Relaxed structures: P63/mmc Ru(10-10) on Cmcm Sr3Sn2O7(100)

6 cells of Ru(10-10) on 2 of Sr3Sn2O7(100), with [0001] along [01-1]; the film is strained by +0.5% and −4.8% in the plane and +1.6% along its normal. The learned potential PET-MAD placed the film on the substrate, for up to three pairs of terminations. DFT then relaxed up to 6 Å on each side of the interface, with the rest of the substrate held and the rest of the film rigid, and the same atoms of each slab alone.

The interface (O56Ru60Sn16Sr24), relaxed in r2SCAN+rVV10:
156
Lattice="5.7091 5.7909 0 -5.7091 5.7909 0 0 0 44.8" pbc="T T F"
O 1.438 1.78 7.093
O -1.439 4.007 7.093
O 1.438 7.571 7.093
O -1.439 9.798 7.093
Sr -1.438 1.554 7.314
Sr 1.43 4.234 7.315
Sr -1.438 7.345 7.314
Sr 1.43 10.025 7.315
O -0.008 5.796 8.837
O 5.701 5.796 8.837
O -2.864 5.782 8.851
O 2.845 5.782 8.851
Sn -1.427 4.35 9.092
Sn 4.282 4.35 9.092
Sn -4.283 7.228 9.092
Sn 1.426 7.228 9.092
O 0.005 2.9 9.402
O -2.849 8.678 9.41
O 0.005 8.69 9.402
O 2.86 8.678 9.41
Sr -1.428 1.466 11.122
Sr 1.431 4.325 11.12
O -1.427 4.738 11.111
O 4.282 4.738 11.111
O -4.288 6.843 11.111
O 1.421 6.843 11.111
Sr -1.428 7.257 11.122
Sr 1.431 10.116 11.12
O -2.854 2.896 12.832
O 0 2.896 12.832
O 2.854 2.895 12.832
O 0 8.686 12.832
Sn -1.427 4.349 13.128
Sn 4.282 4.349 13.128
Sn -4.282 7.233 13.128
Sn 1.427 7.233 13.128
O 0 0 13.37
O -2.854 5.791 13.37
O 0 5.791 13.37
O 2.854 5.791 13.37
Sr -1.427 1.51 14.943
Sr 1.427 4.281 14.943
Sr -1.427 7.301 14.943
Sr 1.427 10.072 14.943
O 1.427 1.758 15.154
O -1.427 4.033 15.154
O 1.427 7.549 15.154
O -1.427 9.824 15.154
O -4.282 4.654 17.326
O 1.427 4.654 17.326
O -1.427 6.928 17.326
O 4.282 6.928 17.326
Sr -1.427 4.405 17.537
Sr 4.282 4.405 17.537
Sr -4.282 7.177 17.537
Sr 1.427 7.177 17.537
O -2.854 2.896 19.11
O 0 2.896 19.11
O 2.854 2.895 19.11
O 0 8.686 19.11
Sn -1.427 1.453 19.352
Sn 1.427 4.338 19.352
Sn -1.427 7.244 19.352
Sn 1.427 10.128 19.352
O 0 0 19.648
O -2.854 5.791 19.648
O 0 5.791 19.648
O 2.854 5.791 19.648
O -1.494 1.852 21.368
O 1.378 3.987 21.37
Sr -1.401 4.365 21.374
Sr -4.238 7.24 21.358
Sr 1.453 7.215 21.378
O -1.436 7.594 21.368
O 1.443 9.734 21.367
Sr -1.403 10.143 21.372
O 0.072 0.09 23.005
O -2.773 5.696 23.14
O 2.922 5.716 23.123
O 0.08 5.884 23.184
Sn -1.433 1.458 23.378
Sn 1.412 4.334 23.394
Sn -1.441 7.249 23.391
Sn 1.402 10.133 23.374
O 2.748 2.801 23.537
O -0.123 3.009 23.62
O -0.092 8.767 23.59
O 2.756 8.605 23.7
Sr 1.358 1.435 25.183
Sr -1.542 4.423 25.242
Sr 4.224 4.366 25.188
Sr 1.371 7.165 25.244
O 1.507 4.593 25.438
O -4.396 4.736 25.386
O 4.43 6.841 25.385
O -1.448 6.992 25.444
Ru 1.83 3.918 27.478
Ru 4.672 6.808 27.47
Ru -1.885 7.662 27.477
Ru 0.986 10.559 27.467
Ru -0.032 5.789 27.745
Ru 2.826 8.681 27.732
Ru 1.401 1.445 28.365
Ru -0.48 3.338 28.389
Ru 4.258 4.346 28.366
Ru -2.441 5.316 28.414
Ru 2.387 6.264 28.411
Ru 0.427 8.242 28.392
Ru 2.828 2.894 29.87
Ru 0.936 4.804 29.922
Ru 5.683 5.79 29.887
Ru -0.99 6.777 29.924
Ru 3.799 7.704 29.952
Ru 1.857 9.667 29.954
Ru 0.468 2.398 30.722
Ru -1.455 4.343 30.719
Ru 3.316 5.291 30.717
Ru -3.37 6.288 30.718
Ru 1.402 7.236 30.719
Ru -0.522 9.182 30.723
Ru 1.876 3.86 32.301
Ru -0.027 5.79 32.299
Ru 4.731 6.754 32.296
Ru -1.93 7.721 32.301
Ru 2.828 8.686 32.304
Ru 0.925 10.617 32.296
Ru 1.4 1.448 33.109
Ru -0.503 3.378 33.109
Ru 4.255 4.343 33.109
Ru -2.406 5.308 33.109
Ru 2.352 6.273 33.109
Ru 0.449 8.204 33.109
Ru 2.83 2.893 34.69
Ru 0.927 4.823 34.69
Ru 5.684 5.788 34.69
Ru -0.976 6.753 34.69
Ru 3.781 7.718 34.69
Ru 1.878 9.649 34.69
Ru 0.452 2.409 35.48
Ru -1.451 4.339 35.48
Ru 3.306 5.304 35.48
Ru -3.354 6.269 35.48
Ru 1.403 7.234 35.48
Ru -0.5 9.165 35.48
Ru 1.878 3.858 37.023
Ru -0.025 5.788 37.023
Ru 4.732 6.753 37.023
Ru -1.928 7.718 37.023
Ru 2.829 8.684 37.023
Ru 0.926 10.614 37.023
Ru 1.402 1.442 37.747
Ru -0.501 3.373 37.747
Ru 4.257 4.338 37.747
Ru -2.404 5.303 37.747
Ru 2.354 6.268 37.747
Ru 0.451 8.199 37.747

The strained slab of P63/mmc Ru(10-10) alone (Ru60), relaxed in r2SCAN+rVV10:
60
Lattice="5.7091 5.7909 0 -5.7091 5.7909 0 0 0 24" pbc="T T F"
Ru 1.884 3.874 6.893
Ru -0.019 5.805 6.893
Ru 4.739 6.77 6.893
Ru -1.922 7.735 6.893
Ru 2.836 8.7 6.893
Ru 0.933 10.631 6.893
Ru 1.408 1.462 7.661
Ru -0.495 3.392 7.661
Ru 4.263 4.357 7.661
Ru -2.398 5.323 7.661
Ru 2.36 6.288 7.661
Ru 0.457 8.218 7.661
Ru 2.836 2.909 9.195
Ru 0.933 4.84 9.195
Ru 5.69 5.805 9.195
Ru -0.97 6.77 9.195
Ru 3.787 7.735 9.195
Ru 1.884 9.665 9.195
Ru 0.457 2.427 10.012
Ru -1.446 4.357 10.012
Ru 3.311 5.322 10.012
Ru -3.349 6.288 10.012
Ru 1.408 7.253 10.012
Ru -0.495 9.183 10.012
Ru 1.884 3.875 11.574
Ru -0.019 5.805 11.574
Ru 4.738 6.77 11.574
Ru -1.922 7.736 11.574
Ru 2.835 8.701 11.574
Ru 0.932 10.631 11.574
Ru 1.408 1.463 12.395
Ru -0.495 3.393 12.395
Ru 4.262 4.358 12.395
Ru -2.398 5.323 12.395
Ru 2.359 6.288 12.395
Ru 0.456 8.219 12.395
Ru 2.837 2.908 13.976
Ru 0.934 4.838 13.976
Ru 5.692 5.803 13.976
Ru -0.969 6.768 13.976
Ru 3.789 7.733 13.976
Ru 1.886 9.664 13.976
Ru 0.459 2.424 14.766
Ru -1.444 4.354 14.766
Ru 3.314 5.319 14.766
Ru -3.347 6.284 14.766
Ru 1.411 7.25 14.766
Ru -0.492 9.18 14.766
Ru 1.885 3.873 16.309
Ru -0.018 5.803 16.309
Ru 4.74 6.768 16.309
Ru -1.921 7.733 16.309
Ru 2.837 8.699 16.309
Ru 0.934 10.629 16.309
Ru 1.41 1.458 17.033
Ru -0.493 3.388 17.033
Ru 4.264 4.353 17.033
Ru -2.396 5.318 17.033
Ru 2.361 6.283 17.033
Ru 0.458 8.214 17.033
